Relaxed structures from a DFT study of interstitial O near the interface of amorphous HfO2 on amorphous InGaZn4O7

They can include metastable forms and reference structures, such as a clean host or a free molecule. Learned potentials proposed many of the starting structures, and made any amorphous part.

A periodic cell (Ga11Hf40In11O158Zn44, charge -2), relaxed in r2SCAN:
264
Lattice="11 0 0 0 11 0 0 0 26.5684" pbc="T T T"
O 4.383 8.595 0.128
O 10.944 7.107 0.559
O 2.935 6.46 0.664
In 1.459 2.514 0.831
O 6.762 8.947 0.916
O 9.705 9.483 0.884
Zn 0.132 10.781 1.046
Zn 7.342 7.09 1.111
O 6.17 5.535 1.316
Zn 5.905 1.768 1.421
O 1.858 9.956 1.409
O 1.268 4.47 1.467
Zn 2.855 8.352 1.457
O 5.169 10.956 1.52
In 7.976 10.488 1.6
O 10.851 1.564 2.02
Zn 4.427 6.016 1.97
Zn 3.316 0.045 2.12
Zn 10.157 7.921 2.184
O 7.803 1.425 2.32
O 2.627 1.849 2.445
Zn 5.525 9.111 2.515
O 5.41 3.218 2.568
O 8.902 4.118 2.665
Zn 6.925 4.353 2.692
Ga 9.296 2.354 2.782
O 8.419 7.247 2.77
O 4.209 7.788 2.87
Zn 1.47 5.171 3.208
O 3.455 5.391 3.579
O 0.115 6.511 3.637
O 7.028 9.943 3.575
Zn 0.989 1.827 3.695
In 3.739 3.2 3.72
O 10.255 9.178 3.906
O 3.962 10.592 3.984
In 9.036 5.716 4.114
Zn 5.765 0.226 4.373
O 1.716 3.508 4.413
O 9.962 1.884 4.518
O 2.182 8.366 4.538
Zn 8.207 8.735 4.506
O 7.091 4.882 4.606
Ga 3.577 6.999 4.638
Zn 10.147 10.947 4.727
Ga 0.405 7.957 4.761
O 5.03 2.058 5.011
O 1.252 0.298 5.069
Ga 2.729 10.034 5.16
Zn 6.375 3.357 5.464
O 5.065 7.402 5.647
O 8.281 7.204 5.653
O 10.049 4.97 5.844
Zn 1.052 4.697 5.884
Zn 9.573 3.077 6.121
O 2.406 6.087 6.148
Zn 6.511 6.15 6.08
O 8.863 10.369 6.069
O 5.986 10.841 6.36
Ga 1.175 1.383 6.612
O 0.106 7.948 6.568
O 7.776 2.411 6.703
Zn 4.676 1.317 6.759
O 5.348 4.499 6.825
Zn 5.304 8.965 6.775
Ga 7.667 0.491 6.921
O 0.487 3.042 6.921
O 3.271 9.493 6.873
O 2.845 1.127 7.329
In 9.465 6.598 7.314
Zn 10.214 9.596 7.352
Zn 3.708 5.285 7.485
Zn 2.022 7.683 7.553
O 0.012 0.391 7.65
O 7.623 5.553 7.917
In 6.574 3.683 8.397
O 6.27 8.36 8.351
O 5.21 2.059 8.476
Ga 2.663 10.504 8.465
O 7.653 0.28 8.731
Zn 0.721 3.966 8.729
O 10.713 5.629 8.707
O 3.507 6.867 8.65
O 9.344 8.44 8.705
O 1.392 9.171 8.784
O 2.651 4.206 8.926
Zn 3.302 2.408 9.223
Ga 0.235 1.015 9.393
Zn 4.522 8.365 9.545
Zn 5.724 0.609 9.63
In 6.729 6.501 9.553
O 4.195 10.319 9.575
O 2.03 0.838 9.764
O 10.718 2.693 9.796
In 7.633 9.38 9.809
O 5.382 4.896 9.967
In 10.858 9.027 10.24
O 10.064 0.004 10.333
O 7.41 3.133 10.345
Zn 8.287 1.362 10.422
Ga 10.275 5.956 10.441
In 3.404 5.677 10.558
O 8.43 6.149 10.829
O 6.203 8.026 10.858
O 4.072 2.089 11.022
O 6.876 0.052 11.105
O 0.411 7.231 11.084
O 3.537 7.742 11.171
Zn 5.604 3.346 11.32
O 8.968 8.991 11.468
Zn 8.416 4.296 11.616
In 3.382 10.981 11.562
O 10.414 4.608 11.706
Zn 10.805 2.7 11.76
O 1.514 10.021 11.949
O 2.269 4.694 12.074
Zn 1.94 8.139 12.085
Zn 9.504 10.726 12.248
O 9.106 1.681 12.291
Zn 2.798 2.76 12.386
Zn 8.376 7.465 12.475
Ga 5.113 7.84 12.45
O 4.664 6.03 12.672
O 4.747 9.7 12.655
O 1.05 1.935 12.982
Zn 6.415 10.732 12.961
Zn 0.553 5.526 13.052
O 5.396 3.599 13.193
O 6.725 7.282 13.432
O 3.749 0.963 13.484
O 8.165 4.175 13.542
Zn 6.316 5.272 13.687
O 1.506 7.194 13.694
Zn 1.085 10.968 13.715
Zn 3.413 5.13 13.764
O 9.655 6.702 13.799
Ga 8.266 2.338 13.865
O 10.231 10.037 13.888
O 6.673 1.441 13.986
Zn 10.794 8.184 14.292
O 2.986 3.273 14.387
O 7.168 9.666 14.402
O 10.923 4.321 14.64
Zn 4.131 10.268 14.623
Hf 4.883 2.24 14.662
O 4.528 8.217 14.843
O 2.203 9.788 14.912
Hf 1.154 2.767 14.985
O 9.344 1.596 15.191
Hf 9.218 5.319 15.26
Hf 2.605 7.753 15.402
Hf 8.771 10.401 15.384
O 7.199 5.903 15.527
Hf 6.555 7.888 15.471
O 0.993 0.925 15.619
O 2.971 5.78 15.589
O 4.807 0.637 16.047
O 5.061 3.76 16.102
O 0.643 7.975 16.108
O 8.533 8.351 16.082
O 8.197 3.811 16.232
O 7.615 0.478 16.65
O 10.265 10.039 16.652
O 1.848 3.322 16.839
Hf 1.321 10.291 16.852
O 9.788 6.032 17.081
O 5.361 6.506 17.054
O 5.944 9.073 17.072
Hf 8.776 2.132 17.205
Hf 3.389 4.646 17.206
O 2.892 8.753 17.213
Hf 6.58 4.736 17.326
Hf 10.109 8.027 17.429
Hf 5.868 0.04 17.671
O 1.948 0.689 18.106
O 10.27 3.536 18.079
Hf 4.491 7.922 18.168
O 10.146 1.05 18.33
O 7.262 2.836 18.329
Hf 0.917 2.298 18.519
O 3 6.233 18.455
O 4.92 4.268 18.564
O 0.375 9.342 18.63
O 7.688 5.836 18.75
O 8.78 8.639 18.928
O 4.702 9.875 18.977
O 7.452 0.21 19.098
O 5.099 1.485 19.241
Hf 9.574 5.129 19.172
O 2.325 3.787 19.25
O 0.254 6.768 19.311
Hf 9.337 10.6 19.561
O 5.606 7.407 19.845
Hf 4.202 3.217 20.11
Hf 1.829 5.655 20.129
Hf 7.204 1.969 20.3
Hf 7.65 7.647 20.264
O 8.639 3.628 20.388
Hf 1.06 8.775 20.381
O 0.626 1.985 20.528
O 2.39 10.299 20.601
Hf 4.359 10.954 20.574
O 10.925 4.651 20.764
O 2.682 7.548 20.762
O 8.975 1.11 20.859
O 8.963 6.383 20.959
O 10.862 10.326 21.05
O 5.905 3.386 21.142
O 3.334 1.649 21.209
O 3.574 4.979 21.244
O 8.344 9.494 21.306
O 6.152 0.508 21.468
Hf 10 2.734 21.566
Hf 4.686 7.334 21.683
Hf 1.577 0.719 21.855
O 4.716 9.408 21.896
O 10.95 7.948 22.059
O 6.711 7.942 22.154
O 1.385 5.873 22.36
Hf 10.203 5.873 22.484
O 7.868 2.515 22.709
O 5.754 5.853 22.669
Hf 6.616 9.995 22.691
O 1.711 3.175 22.929
Hf 9.896 9.843 22.852
O 10.824 1.118 22.963
Hf 6.539 4.033 22.995
O 1.576 9.704 23.029
O 10.295 3.91 23.223
Hf 2.924 4.606 23.165
O 3.588 7.274 23.395
Hf 1.559 7.68 23.433
O 8.277 5.452 23.469
O 4.616 3.445 23.643
O 8.283 10.851 23.577
O 2.364 0.946 23.804
O 8.848 8.225 23.777
Hf 7.104 7.052 24.096
O 5.72 0.585 24.262
Hf 0.514 2.439 24.491
O 10.972 6.709 24.489
O 6.081 8.877 24.504
Hf 7.754 1.475 24.658
O 10.745 9.685 24.778
Hf 4.058 1.843 24.86
Zn 9.124 4.115 24.913
O 2.464 5.637 24.869
O 7.166 3.545 25.004
Hf 1.82 10.397 25.031
O 9.534 2.071 25.14
O 5.596 6.095 25.27
O 2.125 8.374 25.277
Hf 3.9 7.129 25.484
O 2.38 2.902 25.559
Hf 9.848 8.08 25.643
O 10.973 4.091 25.746
O 3.655 10.996 25.783
O 8.183 6.986 25.915
O 0.807 0.876 26.058
Hf 5.559 10.159 26.062
O 7.279 0.372 26.336
Zn 5.888 4.375 26.282
O 5.07 2.588 26.397
Hf 1.078 5.639 26.396

A periodic cell (Ga11Hf40In11O158Zn44, charge -2), relaxed in r2SCAN:
264
Lattice="11 0 0 0 11 0 0 0 26.5684" pbc="T T T"
O 4.385 8.596 0.123
O 10.939 7.107 0.559
O 2.938 6.461 0.66
In 1.448 2.519 0.838
O 6.758 8.953 0.921
O 9.703 9.486 0.882
Zn 7.335 7.094 1.116
Zn 0.129 10.785 1.051
O 6.162 5.538 1.314
Zn 5.896 1.777 1.429
O 1.862 9.965 1.398
O 1.266 4.478 1.472
Zn 2.859 8.36 1.452
O 5.164 10.964 1.515
In 7.975 10.492 1.603
O 10.842 1.57 2.019
Zn 4.422 6.02 1.978
Zn 3.313 0.058 2.123
Zn 10.151 7.924 2.189
O 7.795 1.434 2.313
O 2.615 1.858 2.458
Zn 5.528 9.126 2.525
O 5.392 3.23 2.57
O 8.891 4.125 2.674
Zn 6.914 4.359 2.7
Ga 9.287 2.361 2.784
O 8.414 7.252 2.767
O 4.212 7.8 2.869
Zn 1.461 5.187 3.211
O 3.445 5.413 3.596
O 0.108 6.528 3.638
O 7.031 9.959 3.58
Zn 0.977 1.849 3.705
In 3.729 3.213 3.735
O 10.25 9.195 3.91
O 3.967 10.599 3.981
In 9.022 5.734 4.118
Zn 5.766 0.251 4.374
O 1.709 3.533 4.421
O 9.963 1.893 4.516
O 2.173 8.378 4.529
Zn 8.213 8.778 4.549
O 7.077 4.898 4.608
Ga 3.579 7.029 4.637
Ga 0.396 7.971 4.765
Zn 10.155 10.958 4.75
O 5.019 2.075 5.028
O 1.259 0.317 5.081
Ga 2.727 10.044 5.153
Zn 6.363 3.378 5.486
O 8.268 7.221 5.662
O 5.054 7.427 5.66
O 10.046 4.992 5.841
Zn 1.048 4.726 5.896
Zn 9.57 3.098 6.115
Zn 6.505 6.174 6.085
O 8.877 10.375 6.091
O 2.401 6.121 6.195
O 6.006 10.854 6.35
Ga 1.179 1.403 6.625
O 0.096 7.955 6.571
O 7.782 2.432 6.693
Zn 4.692 1.31 6.782
O 5.352 4.553 6.834
Zn 5.322 9.002 6.768
Ga 7.679 0.513 6.937
O 0.48 3.06 6.912
O 3.272 9.498 6.859
In 9.459 6.618 7.326
O 2.845 1.157 7.357
Zn 10.242 9.611 7.403
Zn 3.705 5.306 7.495
Zn 1.995 7.696 7.578
O 0.024 0.416 7.668
O 7.631 5.569 7.939
O 6.274 8.35 8.348
In 6.587 3.714 8.409
Ga 2.687 10.518 8.45
O 5.25 2.102 8.45
O 7.687 0.311 8.737
Zn 0.696 3.948 8.724
O 10.676 5.596 8.711
O 9.366 8.439 8.736
O 3.46 6.857 8.774
O 1.377 9.208 8.76
O 2.642 4.167 8.891
Zn 3.331 2.379 9.237
Ga 0.262 0.986 9.428
O 4.281 10.409 9.44
Zn 4.551 8.417 9.486
In 6.733 6.524 9.572
O 2.055 0.803 9.829
Zn 5.69 0.754 9.777
O 10.733 2.668 9.811
In 7.665 9.422 9.804
O 5.39 4.917 9.97
In 10.914 9.031 10.317
O 10.047 10.99 10.331
Zn 8.326 1.379 10.404
O 7.417 3.148 10.378
Ga 10.26 5.957 10.447
In 3.33 5.564 10.502
O 8.421 6.153 10.857
O 6.228 8.063 10.874
O 4.208 2.067 10.982
O 0.508 7.163 10.999
O 6.931 0.063 11.114
O 3.502 8.503 11.131
Zn 5.608 3.406 11.346
O 8.976 8.958 11.494
In 3.35 10.677 11.525
Zn 8.425 4.301 11.631
O 10.412 4.61 11.719
Zn 10.818 2.699 11.765
O 2.256 4.471 12.018
O 1.334 9.941 11.977
Zn 1.973 8.007 12.084
O 9.123 1.667 12.303
O 4.109 6.347 12.339
Zn 9.515 10.705 12.258
Zn 2.805 2.545 12.354
Ga 5.054 7.951 12.388
Zn 8.243 7.48 12.497
O 4.871 9.783 12.816
O 1.005 1.896 13.015
Zn 0.682 5.394 13.019
Zn 6.508 10.786 12.976
O 5.264 3.859 13.21
O 3.692 0.973 13.404
O 6.526 7.128 13.41
O 8.194 4.15 13.565
Zn 3.538 5.039 13.636
O 1.424 7.136 13.682
Zn 1.044 10.933 13.717
O 6.618 1.564 13.887
Ga 8.302 2.315 13.871
Zn 6.462 5.196 13.853
O 9.495 6.738 13.86
O 10.194 10.013 13.925
Zn 10.754 8.142 14.257
O 7.225 9.584 14.349
O 2.977 3.231 14.418
Hf 4.832 2.224 14.649
O 10.956 4.332 14.633
Zn 4.113 10.264 14.64
O 4.499 8.197 14.888
O 2.195 9.756 14.892
Hf 1.151 2.736 14.985
O 9.346 1.577 15.207
Hf 9.267 5.312 15.284
Hf 2.576 7.709 15.378
Hf 8.77 10.341 15.418
O 3.049 5.747 15.484
Hf 6.519 7.872 15.473
O 1.002 0.901 15.636
O 7.236 5.912 15.577
O 4.781 0.658 16.016
O 5.098 3.737 16.071
O 0.622 7.937 16.093
O 8.21 3.808 16.243
O 8.491 8.357 16.163
O 7.569 0.485 16.599
O 10.277 10.018 16.67
O 1.842 3.322 16.848
Hf 1.331 10.27 16.858
O 5.912 9.083 17.046
Hf 3.4 4.635 17.13
O 9.805 6.018 17.11
O 5.368 6.502 17.053
Hf 8.763 2.115 17.209
O 2.87 8.727 17.199
Hf 6.591 4.725 17.348
Hf 10.114 8.016 17.448
Hf 5.854 0.049 17.665
O 1.952 0.673 18.112
O 10.265 3.518 18.083
Hf 4.472 7.913 18.155
O 10.138 1.036 18.325
O 7.252 2.834 18.331
O 2.977 6.198 18.387
Hf 0.917 2.284 18.52
O 4.899 4.249 18.531
O 0.383 9.333 18.639
O 7.685 5.822 18.76
O 8.788 8.632 18.95
O 4.691 9.871 18.96
O 7.455 0.213 19.064
O 5.09 1.475 19.225
Hf 9.573 5.114 19.179
O 2.306 3.76 19.277
O 0.256 6.771 19.32
Hf 9.339 10.592 19.566
O 5.606 7.409 19.832
Hf 4.189 3.21 20.094
Hf 1.834 5.643 20.102
Hf 7.197 1.964 20.301
Hf 7.647 7.642 20.271
O 8.635 3.618 20.387
Hf 1.061 8.756 20.386
O 0.616 1.968 20.53
O 2.386 10.286 20.601
Hf 4.35 10.944 20.565
O 2.709 7.54 20.693
O 10.924 4.642 20.762
O 8.965 1.1 20.858
O 8.963 6.376 20.959
O 5.896 3.381 21.131
O 10.86 10.316 21.054
O 3.329 1.639 21.203
O 3.579 4.987 21.223
O 8.334 9.493 21.309
O 6.148 0.5 21.452
Hf 9.996 2.723 21.568
Hf 4.679 7.33 21.669
Hf 1.574 0.705 21.854
O 4.712 9.404 21.888
O 10.946 7.948 22.069
O 6.704 7.938 22.153
O 1.39 5.889 22.343
Hf 10.208 5.866 22.478
O 7.861 2.511 22.699
O 5.746 5.848 22.658
Hf 6.607 9.995 22.692
O 1.722 3.197 22.94
Hf 9.885 9.841 22.854
O 10.823 1.118 22.96
Hf 6.535 4.031 22.988
O 1.593 9.7 23.034
O 10.296 3.907 23.219
Hf 2.935 4.628 23.153
O 3.575 7.271 23.381
O 8.274 5.451 23.464
Hf 1.543 7.679 23.453
O 4.614 3.448 23.639
O 8.277 10.853 23.574
O 2.349 0.956 23.807
O 8.837 8.229 23.781
Hf 7.1 7.049 24.094
O 5.718 0.584 24.255
Hf 0.522 2.44 24.489
O 10.961 6.701 24.493
O 6.071 8.874 24.501
Hf 7.751 1.476 24.659
O 10.748 9.672 24.77
Hf 4.053 1.85 24.86
Zn 9.126 4.113 24.909
O 2.457 5.643 24.864
O 7.165 3.546 24.995
Hf 1.82 10.399 25.037
O 9.534 2.073 25.13
O 5.59 6.091 25.261
O 2.123 8.374 25.288
Hf 3.9 7.132 25.48
O 2.383 2.898 25.575
Hf 9.839 8.079 25.649
O 10.977 4.088 25.748
O 3.656 10.998 25.774
O 8.174 6.986 25.916
O 0.801 0.875 26.058
Hf 5.559 10.161 26.062
O 7.284 0.366 26.329
Zn 5.89 4.377 26.28
O 5.079 2.586 26.391
Hf 1.077 5.641 26.399

A periodic cell (Ga11Hf40In11O158Zn44, charge -2), relaxed in r2SCAN:
264
Lattice="11 0 0 0 11 0 0 0 26.5684" pbc="T T T"
O 4.384 8.587 0.129
O 10.934 7.091 0.54
O 2.943 6.449 0.667
In 1.464 2.484 0.865
O 6.759 8.938 0.916
O 9.703 9.47 0.862
Zn 7.321 7.067 1.099
Zn 0.134 10.764 1.063
O 6.147 5.517 1.294
O 1.873 9.95 1.388
Zn 5.863 1.763 1.457
O 1.275 4.453 1.47
Zn 2.872 8.345 1.477
O 5.154 10.942 1.537
In 7.98 10.469 1.614
O 10.829 1.55 2.016
Zn 4.412 5.969 1.997
Zn 3.308 0.023 2.183
Zn 10.113 7.891 2.174
O 7.766 1.415 2.299
O 2.606 1.823 2.492
O 5.317 3.246 2.534
Zn 5.561 9.084 2.543
O 8.85 4.089 2.676
Zn 6.878 4.322 2.688
O 8.391 7.201 2.735
Ga 9.265 2.33 2.785
O 4.235 7.774 2.873
Zn 1.458 5.168 3.215
O 3.439 5.405 3.625
O 0.073 6.485 3.593
O 7.044 9.935 3.584
Zn 0.949 1.832 3.723
In 3.717 3.178 3.791
O 10.218 9.17 3.886
O 3.936 10.572 4.044
In 8.977 5.713 4.107
Zn 5.757 0.224 4.37
O 1.683 3.522 4.409
O 9.931 1.855 4.508
O 2.133 8.348 4.455
O 7.012 4.901 4.582
Ga 3.564 7.047 4.634
Ga 0.36 7.928 4.711
Zn 8.208 8.82 4.67
Zn 10.185 10.923 4.782
O 5.055 2.058 5.038
O 1.226 0.307 5.086
Ga 2.652 10.005 5.173
Zn 6.363 3.378 5.513
O 8.197 7.181 5.68
O 4.967 7.512 5.735
O 10.007 4.968 5.819
Zn 1.013 4.691 5.891
Zn 6.422 6.236 6.002
Zn 9.568 3.062 6.11
O 8.918 10.293 6.115
O 2.378 6.072 6.195
O 6.066 10.819 6.308
O 0.031 7.855 6.502
Ga 1.221 1.389 6.656
O 7.793 2.392 6.698
Zn 4.704 1.187 6.807
Ga 7.726 0.47 6.912
O 0.434 3.04 6.901
O 5.421 4.621 6.87
O 2.992 9.388 6.88
Zn 5.212 9.075 6.959
O 2.893 1.432 7.284
In 9.433 6.555 7.322
Zn 3.719 5.299 7.468
Zn 1.917 7.609 7.498
Zn 10.354 9.528 7.46
O 0.001 0.42 7.646
O 7.776 5.412 8.099
In 6.642 3.662 8.408
O 6.403 8.175 8.357
O 5.31 2.084 8.479
O 7.733 0.249 8.722
Zn 0.731 3.912 8.684
O 10.75 5.589 8.705
O 1.089 9.074 8.685
Ga 2.71 10.059 8.746
O 4.601 10.283 8.681
O 3.468 6.864 8.767
O 9.357 8.345 8.77
O 2.677 4.141 8.872
Zn 3.34 2.289 9.103
Ga 0.315 0.887 9.402
Zn 4.675 8.358 9.533
Zn 5.761 0.548 9.56
In 6.774 6.441 9.613
O 2.13 0.598 9.734
O 10.937 2.594 9.848
In 7.689 9.335 9.772
O 5.38 4.894 10.046
O 10.074 10.944 10.342
Zn 8.289 1.313 10.42
O 7.407 3.096 10.432
In 3.326 5.528 10.413
Ga 10.286 5.907 10.427
In 10.854 8.935 10.386
O 3.152 9.106 10.478
O 8.453 6.139 10.915
O 6.142 8.019 10.904
O 4.037 2.039 10.998
O 0.516 7.098 11.112
O 6.878 10.997 11.067
Zn 5.564 3.298 11.309
O 8.937 8.933 11.529
Zn 8.429 4.269 11.642
In 3.21 10.92 11.632
O 10.422 4.574 11.722
Zn 10.823 2.668 11.772
Zn 2.164 8.092 11.945
O 2.299 4.612 12.043
O 1.299 9.961 12.119
O 3.806 6.804 12.178
O 9.126 1.64 12.29
Zn 9.543 10.688 12.251
Zn 2.772 2.7 12.383
Zn 8.293 7.417 12.537
Ga 5.19 7.981 12.555
O 4.739 9.776 12.697
Zn 6.42 10.787 12.927
O 1.035 1.934 13.049
Zn 0.634 5.566 12.972
O 5.184 3.986 13.133
O 3.7 1 13.479
Zn 3.548 5.215 13.533
O 6.547 7.053 13.452
O 8.209 4.133 13.588
O 1.468 7.284 13.649
O 6.568 1.615 13.78
Ga 8.291 2.291 13.846
Zn 0.985 10.98 13.811
O 9.559 6.735 13.88
O 10.149 10.031 13.943
Zn 6.487 5.099 13.971
Zn 10.795 8.195 14.221
O 7.145 9.601 14.327
O 3.005 3.299 14.415
O 0.001 4.387 14.639
Hf 4.832 2.275 14.65
Zn 4.123 10.311 14.651
O 4.522 8.258 14.807
Hf 1.191 2.811 15.008
O 2.204 9.851 14.969
O 9.291 1.55 15.195
Hf 9.308 5.314 15.316
O 3.116 5.833 15.391
Hf 2.564 7.787 15.357
Hf 8.717 10.331 15.413
Hf 6.504 7.86 15.533
O 7.273 5.918 15.62
O 0.953 0.988 15.692
O 4.795 0.733 16.03
O 5.174 3.817 16.003
O 0.624 7.944 16.091
O 8.461 8.365 16.157
O 8.25 3.812 16.261
O 7.543 0.492 16.594
O 10.258 10.029 16.647
O 1.907 3.399 16.86
Hf 1.317 10.331 16.894
O 5.35 6.537 17.029
O 5.884 9.102 17.049
Hf 3.459 4.723 17.053
O 9.822 6.042 17.13
Hf 8.77 2.101 17.209
O 2.868 8.763 17.211
Hf 6.629 4.719 17.373
Hf 10.119 8.047 17.444
Hf 5.845 0.08 17.685
O 1.984 0.722 18.126
O 10.284 3.534 18.073
Hf 4.449 7.933 18.182
O 10.156 1.046 18.321
O 7.255 2.841 18.323
O 2.981 6.209 18.351
Hf 0.934 2.33 18.531
O 4.893 4.244 18.486
O 0.363 9.379 18.641
O 7.689 5.825 18.756
O 8.783 8.649 18.937
O 4.692 9.887 18.972
O 7.467 0.237 19.053
O 5.093 1.487 19.225
Hf 9.579 5.125 19.187
O 2.288 3.768 19.337
O 0.283 6.821 19.329
Hf 9.353 10.603 19.568
O 5.621 7.423 19.83
Hf 4.186 3.225 20.081
Hf 1.84 5.655 20.108
Hf 7.201 1.973 20.314
Hf 7.655 7.676 20.289
O 8.647 3.626 20.37
Hf 1.063 8.757 20.38
O 0.614 1.978 20.529
O 2.739 7.564 20.647
O 2.384 10.299 20.589
Hf 4.346 10.958 20.576
O 10.931 4.665 20.753
O 8.971 1.107 20.856
O 8.97 6.394 20.951
O 5.896 3.4 21.116
O 10.867 10.325 21.057
O 3.331 1.657 21.202
O 3.603 5.024 21.206
O 8.34 9.502 21.298
O 6.151 0.509 21.448
Hf 9.997 2.73 21.573
Hf 4.684 7.341 21.667
Hf 1.573 0.708 21.853
O 4.701 9.42 21.897
O 10.953 7.964 22.062
O 6.699 7.963 22.158
O 1.405 5.912 22.321
Hf 10.21 5.881 22.483
O 5.757 5.858 22.643
O 7.862 2.521 22.673
Hf 6.588 10.018 22.718
Hf 9.879 9.846 22.852
O 10.829 1.136 22.954
O 1.744 3.232 22.968
Hf 6.544 4.04 22.982
O 1.625 9.704 23.029
Hf 2.962 4.662 23.148
O 10.303 3.921 23.208
O 8.276 5.459 23.449
O 3.571 7.25 23.373
Hf 1.542 7.692 23.457
O 4.625 3.458 23.638
O 8.279 10.867 23.566
O 2.341 0.968 23.807
O 8.834 8.237 23.772
Hf 7.097 7.054 24.09
O 5.726 0.572 24.232
Hf 0.539 2.443 24.497
O 10.956 6.702 24.468
O 6.064 8.872 24.509
Hf 7.748 1.475 24.676
O 10.763 9.658 24.749
Hf 4.056 1.853 24.853
Zn 9.136 4.114 24.901
O 2.456 5.636 24.869
O 7.179 3.551 24.981
Hf 1.832 10.4 25.041
O 9.538 2.072 25.113
O 5.587 6.083 25.244
O 2.133 8.372 25.286
Hf 3.898 7.124 25.489
O 2.398 2.879 25.605
Hf 9.838 8.076 25.645
O 10.98 4.086 25.736
O 3.667 10.996 25.761
O 8.173 6.981 25.9
O 0.8 0.863 26.056
Hf 5.559 10.151 26.08
O 7.295 0.339 26.319
Zn 5.894 4.363 26.271
O 5.121 2.551 26.368
Hf 1.084 5.622 26.412
